Relaxed surfaces of Co3Ni3C (P31m)

Miller indices refer to the conventional cell with roughly a = 4.4 Å, c = 4.1 Å. A slab's termination, or an adsorbate's site, needn't be the most stable one. Unless it was free, the lattice is the bulk crystal's, which may come from another functional.

A (0001) slab (3 C, 9 Co and 9 Ni atoms, net moment 12.8 μB), relaxed in PBEsol with the first 7 atoms held:
21
Lattice="4.3469 0 0 -2.1734 3.7645 0 0 0 24.641" pbc="T T F"
Ni 2.865 0 11.228
Ni 0.741 1.283 11.228
Ni -1.433 2.481 11.228
C 0 0 12.321
Co 1.479 0 13.413
Co -0.74 1.281 13.413
Co 1.434 2.483 13.413
Ni 2.82 0 7.071
Ni 0.764 1.322 7.071
Ni -1.41 2.442 7.071
C 0 0 8.038
Co 1.466 0 9.205
Co -0.733 1.269 9.205
Co 1.441 2.495 9.205
Ni 2.875 0 15.44
Ni 0.736 1.274 15.44
Ni -1.438 2.49 15.44
C 0 0 16.592
Co 1.53 0 17.576
Co -0.765 1.325 17.576
Co 1.408 2.439 17.576

A (2-1-11) slab (6 C, 18 Co and 18 Ni atoms, net moment 28.5 μB), relaxed in PBEsol with the first 14 atoms held:
42
Lattice="6.0568 0 0 1.3773 5.8982 0 0 0 23.9951" pbc="T T F"
Co 3.2 0.903 10.874
Co 1.607 2.911 10.874
Co 6.104 4.843 10.915
C 1.378 1.093 11.031
Ni 4.085 3.241 11.145
Ni 5.61 1.283 11.189
Ni 2.525 5.171 11.189
Co 1.607 1.275 12.847
Co 6.137 3.234 12.806
Co 4.544 5.241 12.806
C 4.315 3.423 12.963
Ni 4.085 1.603 13.121
Ni 2.49 3.614 13.121
Ni 7.022 5.571 13.077
C 2.982 2.366 6.915
Co 4.789 2.144 7.145
Co 3.177 4.176 7.145
Co 0.26 0.206 7.178
Ni 2.745 0.58 7.331
Ni 1.189 2.542 7.331
Ni 5.683 4.508 7.281
Co 3.175 2.519 8.924
Co 4.734 0.605 8.961
Co 1.665 4.472 8.961
C 5.898 4.679 9.067
Ni 1.187 0.942 9.205
Ni 5.681 2.863 9.275
Ni 4.08 4.881 9.275
Co 6.09 1.663 14.727
Co 3.004 5.552 14.727
Co 4.531 3.595 14.793
C 7.24 5.744 14.908
Ni 4.04 0.044 15.037
Ni 0.962 3.924 15.037
Ni 2.517 1.997 15.055
Co 4.521 2.006 16.612
Co 2.982 3.946 16.612
Co 0.005 0.004 16.675
Ni 2.491 0.342 16.897
Ni 0.9 2.348 16.897
Ni 5.4 4.285 16.868
C 2.728 2.164 17.018

A (10-10) slab (3 C, 9 Co and 9 Ni atoms, net moment 13.6 μB), relaxed in PBEsol:
21
Lattice="4.2178 0 0 0 4.3469 0 0 0 24.1154" pbc="T T F"
Ni 2.991 1.357 7.076
Co 1.192 3.025 7.151
C 4.194 2.144 8.128
Co 1.078 0.687 8.346
Ni 3.165 3.662 8.32
Ni 3.16 1.458 9.58
Co 1.059 2.886 9.568
Co 1.115 0.739 10.777
Ni 3.116 3.611 10.781
Ni 3.142 1.481 12.058
Co 1.095 2.854 12.058
C 0.017 4.343 12.058
Co 1.115 0.739 13.338
Ni 3.116 3.611 13.334
Ni 3.16 1.458 14.535
Co 1.059 2.886 14.548
Co 1.078 0.687 15.769
Ni 3.165 3.662 15.796
C 4.194 2.144 15.987
Ni 2.991 1.357 17.039
Co 1.192 3.025 16.964

A (10-11) slab (4 C, 12 Co and 12 Ni atoms, net moment 19.5 μB), relaxed in PBEsol with the first 12 atoms held:
28
Lattice="4.3469 0 0 2.1734 5.6534 0 0 0 24.6944" pbc="T T F"
Ni 2.865 5.478 10.216
Co 1.434 2.308 10.715
C 2.173 0.64 10.944
Ni 5.088 4.624 11.173
Co 3.653 1.455 11.671
Ni 2.914 3.826 12.067
Co 1.434 0.602 12.627
Ni 5.039 2.971 13.025
Co 5.781 5.455 13.524
C 2.173 3.787 13.753
Ni 2.914 2.117 13.982
Co 3.653 4.602 14.48
Co 5.849 5.565 7.267
Ni 2.921 2.37 7.543
C 4.481 3.228 7.851
Co 3.626 4.834 7.981
Ni 0.749 1.552 8.331
Co 5.828 3.902 8.873
Ni 2.918 0.734 9.281
Co 3.663 3.126 9.772
Ni 0.706 1.286 14.925
Co 5.774 3.726 15.412
Ni 2.877 0.486 15.852
Co 3.622 2.873 16.325
C 4.279 1.219 16.779
Ni 2.878 5.219 16.755
Co 1.458 2.137 17.119
Ni 4.999 4.384 17.482

A (2-1-12) slab (7 C, 21 Co and 21 Ni atoms, net moment 32.8 μB), relaxed in PBEsol with the first 21 atoms held:
49
Lattice="6.0568 0 0 0 7.529 0 0 0 23.7045" pbc="T T F"
Ni 3.057 0 10.037
Ni 3.022 2.481 10.071
Ni 3.022 5.048 10.071
C 4.315 3.765 10.34
Co 5.573 0 10.64
Co 5.606 2.483 10.609
Co 5.606 5.046 10.609
Ni 1.462 1.283 11.585
Ni 1.497 3.765 11.551
Ni 1.462 6.246 11.585
C 2.755 0 11.853
Co 4.046 1.281 12.122
Co 4.046 6.248 12.122
Co 4.014 3.765 12.154
Ni 5.994 0 13.064
Ni 5.959 2.481 13.098
Ni 5.959 5.048 13.098
C 1.195 3.765 13.367
Co 2.486 2.483 13.636
Co 2.486 5.046 13.636
Co 2.454 0 13.667
Ni 0.346 0 7.073
C 1.431 3.765 7.07
Ni 0.135 2.494 7.21
Ni 0.135 5.035 7.21
Co 2.631 0 7.724
Co 2.583 2.466 7.671
Co 2.583 5.063 7.671
Ni 4.553 1.281 8.53
Ni 4.524 3.765 8.487
Ni 4.553 6.248 8.53
C 5.85 0 8.77
Co 1.094 1.28 9.135
Co 1.07 3.765 9.096
Co 1.094 6.249 9.135
Ni 4.399 1.279 14.564
Ni 4.41 3.765 14.592
Ni 4.399 6.25 14.564
C 5.72 0 14.918
Co 0.969 1.28 15.152
Co 0.96 3.765 15.21
Co 0.969 6.249 15.152
Ni 2.823 0 16.006
Ni 2.885 2.489 16.081
Ni 2.885 5.04 16.081
Co 5.419 2.492 16.45
Co 5.419 5.037 16.45
Co 5.142 0 16.585
C 4.115 3.765 16.584
